Relaxed surfaces of Nb2N3 (Pnma)

Miller indices refer to the conventional cell with roughly a = 8.3 Å, b = 3.0 Å, c = 8.2 Å. A slab's termination, or an adsorbate's site, needn't be the most stable one. Unless it was free, the lattice is the bulk crystal's, which may come from another functional.

A (100) slab (24 N and 16 Nb atoms), relaxed in r2SCAN:
40
Lattice="2.9887 0 0 0 8.1263 0 0 0 30.7667" pbc="T T F"
N 0.747 3.091 6.82
Nb 2.241 3.873 7.673
N 2.241 0.289 8.268
N 0.747 5.456 8.282
Nb 2.241 6.659 9.086
Nb 0.747 1.272 9.334
N 2.241 2.963 9.443
N 0.747 7.581 10.312
Nb 0.747 3.905 10.828
N 2.241 5.388 10.874
N 0.747 1.705 11.441
Nb 2.241 0.186 11.727
N 2.241 3.631 12.381
N 0.747 7.064 12.887
Nb 2.241 5.591 13.109
Nb 0.747 2.538 13.555
N 2.241 1.028 13.732
N 0.747 4.447 14.326
Nb 0.747 8.065 14.923
N 2.241 6.492 15.107
N 0.747 2.429 15.66
Nb 2.241 4.002 15.843
N 2.241 0.384 16.441
N 0.747 5.091 17.035
Nb 2.241 6.601 17.212
Nb 0.747 1.528 17.657
N 2.241 3.001 17.88
N 0.747 7.695 18.386
Nb 0.747 4.25 19.04
N 2.241 5.769 19.326
N 0.747 1.324 19.893
Nb 2.241 7.968 19.939
N 2.241 3.518 20.455
N 0.747 7.027 21.324
Nb 2.241 5.335 21.433
Nb 0.747 2.596 21.681
N 2.241 1.393 22.485
N 0.747 4.352 22.499
Nb 0.747 7.936 23.094
N 2.241 7.155 23.947

A (101) slab (24 N and 16 Nb atoms), relaxed in r2SCAN:
40
Lattice="2.9887 0 0 0 11.5663 0 0 0 26.115" pbc="T T F"
N 2.241 0.577 7.57
N 0.747 9.491 7.891
N 2.241 3.306 8.302
Nb 0.747 1.728 8.503
Nb 0.747 7.668 8.782
Nb 2.241 10.504 8.787
N 2.241 6.124 8.885
Nb 0.747 4.493 9.225
N 2.241 0.854 9.835
N 2.241 8.459 9.972
N 0.747 10.474 10.538
N 0.747 2.876 10.6
N 0.747 5.203 11.161
Nb 2.241 6.761 11.165
Nb 0.747 0.787 11.38
Nb 2.241 3.801 11.878
Nb 2.241 9.606 11.891
N 0.747 8.004 12.123
N 2.241 1.719 12.604
N 0.747 10.933 12.875
N 2.241 6.048 13.24
N 0.747 3.696 13.511
N 2.241 8.977 13.992
Nb 0.747 1.614 14.237
Nb 0.747 7.375 14.224
Nb 2.241 4.628 14.735
Nb 0.747 10.22 14.949
N 2.241 0.211 14.953
N 2.241 2.539 15.515
N 2.241 6.507 15.577
N 0.747 8.522 16.143
N 0.747 4.561 16.28
Nb 2.241 0.922 16.89
N 0.747 10.857 17.23
Nb 0.747 6.477 17.328
Nb 2.241 9.313 17.333
Nb 2.241 3.687 17.612
N 0.747 2.109 17.813
N 2.241 7.491 18.224
N 0.747 4.838 18.545

A (013) slab (72 N and 48 Nb atoms), relaxed in r2SCAN:
120
Lattice="8.2305 0 0 0 12.1007 0 0 0 25.7647" pbc="T T F"
N 1.42 2.715 6.772
N 2.696 8.765 6.772
N 3.728 5.784 7.497
N 0.388 11.834 7.497
Nb 8.172 1.715 7.566
Nb 2.591 4.011 7.557
Nb 4.173 7.766 7.566
Nb 1.524 10.061 7.557
N 7.104 3.782 7.703
N 5.241 9.833 7.703
N 6.266 0.937 7.952
N 1.111 5.546 8.041
N 6.08 6.987 7.952
N 3.004 11.596 8.041
N 4.339 3.116 8.069
N 8.007 9.166 8.069
Nb 4.291 1.058 8.324
Nb 8.054 7.108 8.324
Nb 5.687 4.849 8.356
Nb 6.659 10.9 8.356
Nb 0.157 4.132 9.41
Nb 3.958 10.182 9.41
N 0.346 1.878 9.482
N 3.769 7.928 9.482
Nb 1.592 0.01 9.551
N 2.265 3.933 9.553
Nb 2.523 6.06 9.551
N 1.85 9.983 9.553
N 7.229 5.86 9.727
N 5.117 11.91 9.727
N 3.069 1.454 10.014
N 1.046 7.504 10.014
N 6.378 3.354 10.145
N 5.967 9.405 10.145
Nb 4.28 3.235 10.247
N 4.542 5.397 10.172
Nb 8.066 9.285 10.247
N 7.803 11.447 10.172
Nb 6.615 1.188 10.313
Nb 5.731 7.238 10.313
Nb 1.578 2.251 11.418
Nb 2.537 8.302 11.418
Nb 3.919 0.13 11.481
Nb 0.196 6.18 11.481
N 1.814 0.03 11.639
N 0.357 4.037 11.596
N 2.301 6.081 11.639
N 3.758 10.088 11.596
N 5.099 1.976 11.654
N 7.247 8.026 11.654
N 7.824 1.553 12.096
N 3.127 3.63 12.076
N 4.522 7.603 12.096
N 0.988 9.68 12.076
N 6.454 5.522 12.227
N 5.892 11.573 12.227
Nb 4.327 5.493 12.283
Nb 8.018 11.543 12.283
Nb 6.648 3.34 12.383
Nb 5.698 9.391 12.383
Nb 1.583 4.489 13.382
Nb 2.532 10.539 13.382
N 1.776 2.307 13.538
Nb 3.903 2.336 13.482
Nb 0.212 8.387 13.482
N 2.339 8.357 13.538
N 3.708 0.226 13.669
N 5.103 4.2 13.689
N 0.407 6.277 13.669
N 7.242 10.25 13.689
N 5.929 1.749 14.126
N 3.132 5.853 14.111
N 6.416 7.799 14.126
N 0.984 11.904 14.111
N 7.873 3.792 14.169
N 4.473 9.842 14.169
Nb 8.034 1.649 14.284
Nb 6.652 5.578 14.346
Nb 4.311 7.7 14.284
Nb 5.693 11.628 14.346
Nb 2.499 0.591 15.451
Nb 3.95 4.594 15.517
Nb 1.616 6.641 15.451
Nb 0.165 10.645 15.517
N 3.688 2.433 15.593
N 1.852 4.475 15.62
N 0.427 8.483 15.593
N 2.263 10.525 15.62
N 7.184 0.325 15.751
N 5.162 6.376 15.751
N 1.002 1.97 16.038
N 3.113 8.02 16.038
Nb 5.707 1.769 16.214
N 5.966 3.897 16.211
Nb 6.638 7.819 16.214
N 6.38 9.947 16.211
N 7.884 5.952 16.282
N 4.462 12.002 16.282
Nb 8.073 3.697 16.354
Nb 4.272 9.748 16.354
Nb 0.176 0.721 17.44
Nb 2.544 2.98 17.408
Nb 3.939 6.771 17.44
Nb 1.572 9.03 17.408
N 7.12 2.284 17.723
N 3.892 4.714 17.696
N 5.226 8.334 17.723
N 0.223 10.764 17.696
N 2.15 0.842 17.813
N 1.965 6.893 17.813
N 1.126 4.047 18.061
N 2.989 10.097 18.061
Nb 4.057 0.064 18.199
Nb 5.64 3.819 18.208
Nb 0.058 6.114 18.199
Nb 6.706 9.869 18.208
N 4.503 2.046 18.268
N 7.843 8.096 18.268
N 6.811 5.115 18.993
N 5.535 11.165 18.993

A (201) slab (36 N and 24 Nb atoms), relaxed in r2SCAN with the first 24 atoms held:
60
Lattice="2.9887 0 0 0 18.2178 0 0 0 26.7346" pbc="T T F"
Nb 2.241 2.426 11.366
Nb 2.241 17.699 11.465
N 0.747 3.954 11.888
Nb 2.241 9.508 11.93
N 0.747 0.928 11.968
N 0.747 16.158 12.002
N 2.241 11.576 12.056
N 0.747 13.769 12.246
Nb 0.747 6.468 12.377
Nb 2.241 15.094 13.169
N 2.241 7.793 13.3
N 2.241 5.405 13.544
N 0.747 9.986 13.49
N 2.241 2.417 13.577
Nb 0.747 12.055 13.616
N 2.241 17.608 13.658
Nb 0.747 3.863 14.081
Nb 0.747 0.919 14.18
N 2.241 13.317 14.484
N 0.747 15.495 14.733
Nb 2.241 9.675 15.037
Nb 2.241 6.73 15.136
N 0.747 11.203 15.559
Nb 2.241 16.757 15.601
N 0.747 1.216 7.552
Nb 2.241 2.288 8.335
N 2.241 4.317 8.437
N 0.747 7.336 8.529
Nb 0.747 17.729 8.936
Nb 2.241 8.018 9.477
N 2.241 16.307 9.566
N 2.241 0.681 9.747
Nb 0.747 4.785 9.796
N 0.747 2.756 9.861
N 2.241 10.283 9.927
N 2.241 13.313 9.897
Nb 0.747 14.753 10.436
Nb 0.747 11.799 10.501
N 2.241 6.128 10.71
N 0.747 8.277 11.151
N 2.241 0.571 15.748
N 0.747 8.212 15.748
N 0.747 2.673 15.772
N 0.747 5.251 15.89
Nb 0.747 13.733 16.03
Nb 2.241 3.839 16.602
N 2.241 15.004 16.989
N 0.747 17.187 17.091
N 2.241 12.632 17.167
Nb 0.747 1.126 17.456
Nb 0.747 8.177 17.741
N 2.241 9.818 17.946
Nb 0.747 11.338 17.866
N 2.241 2.335 18.01
N 2.241 7.03 18.057
Nb 2.241 16.792 18.65
Nb 2.241 13.923 18.791
N 0.747 18.166 19.158
N 0.747 15.357 19.325
N 0.747 12.497 19.367
